Relaxed structures: Cmcm ZrSi2(010) on Pm-3m RuAl(100)

5 cells of ZrSi2(010) on 8 of RuAl(100), with [201] along [011]; the film is strained by +2.8% and +2.3% in the plane and −1.7% along its normal. The learned potential PET-MAD placed the film on the substrate, for up to three pairs of terminations. DFT then relaxed up to 6 Å on each side of the interface, with the rest of the substrate held and the rest of the film rigid, and the same atoms of each slab alone.

The interface (32 Al, 32 Ru, 40 Si and 20 Zr atoms), relaxed in r2SCAN+rVV10:
124
Lattice="5.9573 5.9573 0 -5.9573 5.9573 0 0 0 38.4" pbc="T T F"
Al -1.488 1.49 7.227
Al 1.49 1.49 7.227
Al -4.467 4.469 7.227
Al -1.488 4.469 7.227
Al 1.49 4.469 7.227
Al 4.469 4.469 7.227
Al -1.488 7.448 7.227
Al 1.49 7.448 7.227
Ru -2.978 2.977 8.493
Ru 0.001 2.977 8.493
Ru -5.957 5.956 8.493
Ru -2.978 5.956 8.493
Ru 0.001 5.956 8.493
Ru 2.979 5.956 8.493
Ru -2.978 8.934 8.493
Ru 0.001 8.934 8.493
Al -1.488 1.489 10.051
Al -4.467 4.468 10.051
Al -1.488 4.468 10.051
Al 1.49 4.468 10.051
Al -4.467 7.446 10.051
Al -1.488 7.446 10.051
Al 1.49 7.446 10.051
Al -1.488 10.425 10.051
Ru 0 0 11.5
Ru -2.978 2.978 11.5
Ru 0 2.978 11.5
Ru 2.979 2.978 11.5
Ru -2.978 5.957 11.5
Ru 0 5.957 11.5
Ru 2.979 5.957 11.5
Ru 0 8.936 11.5
Al -1.489 1.489 12.99
Al -1.501 4.465 12.99
Al 1.491 4.464 12.983
Al -4.471 7.438 12.99
Al -1.491 7.445 12.99
Al 1.49 7.453 12.989
Al -1.485 10.421 12.99
Al 1.489 10.422 12.996
Ru -0.007 2.976 14.471
Ru -2.989 5.95 14.501
Ru -0.005 5.951 14.466
Ru 2.981 5.958 14.466
Ru -2.979 8.926 14.476
Ru 0.005 8.936 14.497
Ru 2.978 8.935 14.504
Ru -0.003 11.904 14.497
Al -1.481 1.491 15.901
Al 1.473 1.476 15.885
Al -1.497 4.47 15.895
Al 1.49 4.463 15.857
Al -1.49 7.436 15.877
Al 1.489 7.452 15.88
Al -1.485 10.412 15.884
Al 1.489 10.419 15.928
Ru -0.04 3.009 17.534
Ru 3.027 5.944 17.499
Ru 0.026 5.977 17.483
Ru -3 8.896 17.499
Ru -2.97 2.986 17.637
Ru -2.969 5.911 17.642
Ru -0.027 8.958 17.618
Ru -0.008 11.899 17.62
Si 1.411 1.462 18.637
Si 1.574 7.459 18.649
Si 1.521 4.471 18.665
Si -1.481 7.433 18.715
Si 4.421 4.508 18.78
Si -1.475 1.496 18.856
Si -1.505 4.418 18.854
Si 1.468 10.378 18.886
Si 2.78 2.846 19.924
Si 0.203 6.016 19.869
Zr 2.809 8.25 21.059
Zr 0.447 1.206 21.167
Zr -1.995 5.922 21.222
Zr -0.779 9.42 21.161
Zr 1.658 4.659 21.537
Si -4.359 4.692 21.767
Si -0.782 3.51 21.922
Si 4.043 5.897 21.903
Si 0.457 7.116 22.043
Si -3.148 8.233 22.172
Si 1.039 2.914 23.509
Si -2.535 4.105 23.509
Si 2.231 6.488 23.509
Si -1.344 7.68 23.509
Si -0.152 11.254 23.509
Zr -1.345 1.723 24.275
Zr 3.421 4.106 24.275
Zr -0.153 5.297 24.275
Zr -3.728 6.489 24.275
Zr 1.038 8.872 24.275
Si 0.444 1.127 26.384
Si -0.748 3.51 26.39
Si -4.322 4.701 26.39
Si 1.635 4.701 26.384
Si -1.939 5.892 26.384
Si 4.018 5.893 26.39
Si 0.443 7.084 26.39
Si -3.131 8.276 26.39
Si 2.827 8.275 26.384
Si -0.748 9.467 26.384
Zr 1.036 2.911 28.475
Zr -2.539 4.103 28.475
Zr 2.227 6.486 28.475
Zr -1.347 7.677 28.475
Zr -0.156 11.252 28.475
Si -1.346 1.72 29.34
Si 3.42 4.103 29.34
Si -0.154 5.295 29.34
Si -3.729 6.486 29.34
Si 1.037 8.869 29.34
Si 0.439 1.125 31.028
Si 1.63 4.699 31.028
Si -1.944 5.891 31.028
Si 2.822 8.273 31.028
Si -0.753 9.465 31.028
Zr -0.753 3.509 31.327
Zr -4.327 4.7 31.327
Zr 4.013 5.891 31.327
Zr 0.439 7.083 31.327
Zr -3.136 8.274 31.327

The strained slab of Cmcm ZrSi2(010) alone (40 Si and 20 Zr atoms), relaxed in r2SCAN+rVV10:
60
Lattice="5.9573 5.9573 0 -5.9573 5.9573 0 0 0 25.92" pbc="T T F"
Si 1.691 5.386 6.311
Si 0.649 1.577 6.367
Si -0.532 6.174 6.895
Si 2.014 3.242 7.208
Si -2.358 4.657 7.15
Si -1.343 2.357 7.26
Si -1.686 8.271 7.28
Si -4.584 5.54 7.58
Si 3.519 6.266 7.566
Si 0.709 8.162 7.76
Zr -0.62 10.118 9.24
Zr 0.553 1.741 9.342
Zr 1.661 5.333 9.339
Zr -1.847 6.452 9.39
Zr 2.916 8.831 9.358
Si 2.922 2.934 9.883
Si -0.657 4.089 9.968
Si 4.091 6.475 10.028
Si -4.239 5.302 10.074
Si 0.534 7.704 10.147
Si 1.139 3.521 11.567
Si -2.436 4.713 11.567
Si 5.905 5.904 11.567
Si 2.33 7.096 11.567
Si -1.244 8.287 11.567
Zr -1.245 2.33 12.333
Zr 3.521 4.713 12.333
Zr -0.053 5.905 12.333
Zr -3.628 7.096 12.333
Zr 1.138 9.479 12.333
Si 0.543 1.734 14.442
Si 2.926 2.926 14.448
Si -0.648 4.118 14.448
Si -4.223 5.309 14.448
Si 1.735 5.309 14.442
Si -1.839 6.5 14.442
Si 4.118 6.501 14.448
Si 0.543 7.692 14.448
Si 2.926 8.883 14.442
Si -0.648 10.074 14.442
Zr 1.135 3.519 16.533
Zr -2.439 4.711 16.533
Zr 5.901 5.902 16.533
Zr 2.327 7.093 16.533
Zr -1.247 8.285 16.533
Si -1.246 2.328 17.399
Si 3.52 4.711 17.399
Si -0.055 5.902 17.399
Si -3.629 7.094 17.399
Si 1.137 9.477 17.399
Si 0.538 1.732 19.086
Si 1.73 5.307 19.086
Si -1.844 6.498 19.086
Si 2.921 8.881 19.086
Si -0.653 10.072 19.086
Zr 2.921 2.925 19.386
Zr -0.653 4.116 19.386
Zr -4.227 5.308 19.386
Zr 4.113 6.499 19.386
Zr 0.538 7.69 19.386

The interface (32 Al, 32 Ru, 40 Si and 20 Zr atoms), relaxed in r2SCAN+rVV10:
124
Lattice="5.9573 5.9573 0 -5.9573 5.9573 0 0 0 38.4" pbc="T T F"
Al -1.488 1.49 6.799
Al 1.49 1.49 6.799
Al -4.467 4.469 6.799
Al -1.488 4.469 6.799
Al 1.49 4.469 6.799
Al 4.469 4.469 6.799
Al -1.488 7.448 6.799
Al 1.49 7.448 6.799
Ru -2.978 2.977 8.065
Ru 0.001 2.977 8.065
Ru -5.957 5.956 8.065
Ru -2.978 5.956 8.065
Ru 0.001 5.956 8.065
Ru 2.979 5.956 8.065
Ru -2.978 8.934 8.065
Ru 0.001 8.934 8.065
Al -1.488 1.489 9.623
Al -4.467 4.468 9.623
Al -1.488 4.468 9.623
Al 1.49 4.468 9.623
Al -4.467 7.446 9.623
Al -1.488 7.446 9.623
Al 1.49 7.446 9.623
Al -1.488 10.425 9.623
Ru 0 0 11.072
Ru -2.978 2.978 11.072
Ru 0 2.978 11.072
Ru 2.979 2.978 11.072
Ru -2.978 5.957 11.072
Ru 0 5.957 11.072
Ru 2.979 5.957 11.072
Ru 0 8.936 11.072
Al -1.512 1.522 12.541
Al 1.459 4.446 12.54
Al -4.434 4.488 12.541
Al -1.47 7.415 12.54
Al -1.49 10.424 12.543
Al -1.49 4.465 12.587
Al -4.465 7.446 12.552
Al 1.492 7.446 12.553
Ru -0.014 0.039 13.998
Ru 2.942 5.941 14.002
Ru -2.964 8.897 14.005
Ru 0.04 8.949 14
Ru -2.987 2.991 14.122
Ru -0.01 2.969 14.113
Ru 0.006 5.946 14.107
Ru -2.964 5.962 14.117
Al 1.601 4.402 15.333
Al 4.401 7.326 15.334
Al -1.415 7.561 15.334
Al 1.366 10.501 15.334
Al -1.488 10.424 15.431
Al -1.478 4.461 15.597
Al -4.466 7.446 15.559
Al 1.489 7.439 15.557
Ru 2.749 5.688 17.11
Ru 5.7 6.183 17.109
Ru -2.708 8.697 17.11
Ru 0.234 9.193 17.106
Ru -2.227 2.583 17.304
Ru 0.393 3.684 17.297
Ru -3.348 5.207 17.293
Ru -0.711 6.324 17.288
Si -1.483 10.415 18.258
Si -0.297 1.99 18.676
Si 0.979 5.624 18.666
Si -2.656 6.914 18.651
Si 2.013 9.227 18.652
Zr 2.105 3.314 19.605
Zr -1.48 4.453 19.571
Zr -5.062 5.584 19.602
Zr 3.343 6.824 19.602
Zr -0.348 8.038 19.599
Si -2.071 2.667 21.704
Si 0.306 3.86 21.7
Si -3.267 5.041 21.699
Si 2.699 5.075 21.721
Si -0.889 6.237 21.703
Si 5.103 6.23 21.717
Si -4.458 7.427 21.711
Si 1.498 7.43 21.706
Si -2.104 8.629 21.718
Si 0.3 9.784 21.72
Zr -0.288 2.068 23.841
Zr 0.903 5.642 23.841
Zr -2.671 6.833 23.841
Zr 2.095 9.216 23.841
Zr -1.48 10.408 23.841
Si 2.095 3.259 24.607
Si -1.479 4.45 24.607
Si -5.053 5.642 24.607
Si 3.287 6.833 24.607
Si -0.287 8.025 24.607
Si 0.31 3.855 26.133
Si -3.265 5.047 26.133
Si 5.075 6.238 26.133
Si 1.501 7.43 26.133
Si -2.073 8.621 26.133
Zr -2.074 2.664 26.899
Zr 2.692 5.047 26.899
Zr -0.883 6.239 26.899
Zr -4.457 7.43 26.899
Zr 0.309 9.813 26.899
Si -0.284 2.069 29.039
Si 2.096 3.262 29.043
Si -1.478 4.453 29.043
Si -5.053 5.645 29.043
Si 0.907 5.644 29.039
Si -2.667 6.835 29.039
Si 3.287 6.836 29.043
Si -0.287 8.028 29.043
Si 2.099 9.218 29.039
Si -1.476 10.409 29.039
Zr 0.305 3.853 31.141
Zr -3.269 5.045 31.141
Zr 5.071 6.236 31.141
Zr 1.497 7.428 31.141
Zr -2.078 8.619 31.141
Si -2.078 2.661 31.602
Si 2.688 5.044 31.602
Si -0.886 6.235 31.602
Si -4.461 7.427 31.602
Si 0.305 9.809 31.602

The strained slab of Cmcm ZrSi2(010) alone (40 Si and 20 Zr atoms), relaxed in r2SCAN+rVV10:
60
Lattice="5.9573 5.9573 0 -5.9573 5.9573 0 0 0 25.6" pbc="T T F"
Si -0.289 2.059 6.568
Si 0.902 5.634 6.568
Si -2.672 6.825 6.568
Si 2.094 9.208 6.568
Si -1.48 10.4 6.568
Zr 2.094 3.252 7.029
Zr -1.48 4.444 7.029
Zr -5.054 5.635 7.029
Zr 3.286 6.827 7.029
Zr -0.289 8.018 7.029
Si -2.069 2.661 9.13
Si 0.309 3.852 9.126
Si -3.265 5.044 9.126
Si 2.696 5.044 9.13
Si -0.878 6.235 9.13
Si 5.075 6.235 9.126
Si -4.452 7.427 9.13
Si 1.501 7.427 9.126
Si -2.074 8.618 9.126
Si 0.314 9.809 9.13
Zr -0.286 2.063 11.271
Zr 0.906 5.638 11.271
Zr -2.669 6.829 11.271
Zr 2.097 9.212 11.271
Zr -1.477 10.404 11.271
Si 2.098 3.255 12.038
Si -1.476 4.446 12.038
Si -5.051 5.638 12.038
Si 3.289 6.829 12.038
Si -0.285 8.021 12.038
Si 0.312 3.851 13.563
Si -3.262 5.043 13.563
Si 5.078 6.234 13.563
Si 1.504 7.426 13.563
Si -2.071 8.617 13.563
Zr -2.072 2.66 14.329
Zr 2.694 5.043 14.329
Zr -0.88 6.235 14.329
Zr -4.455 7.426 14.329
Zr 0.311 9.809 14.329
Si -0.282 2.065 16.469
Si 2.098 3.258 16.474
Si -1.476 4.449 16.474
Si -5.05 5.641 16.474
Si 0.91 5.639 16.469
Si -2.665 6.831 16.469
Si 3.29 6.832 16.474
Si -0.285 8.024 16.474
Si 2.101 9.214 16.469
Si -1.473 10.405 16.469
Zr 0.308 3.849 18.571
Zr -3.266 5.041 18.571
Zr 5.074 6.232 18.571
Zr 1.499 7.424 18.571
Zr -2.075 8.615 18.571
Si -2.075 2.657 19.032
Si 2.691 5.04 19.032
Si -0.884 6.231 19.032
Si -4.458 7.423 19.032
Si 0.308 9.805 19.032
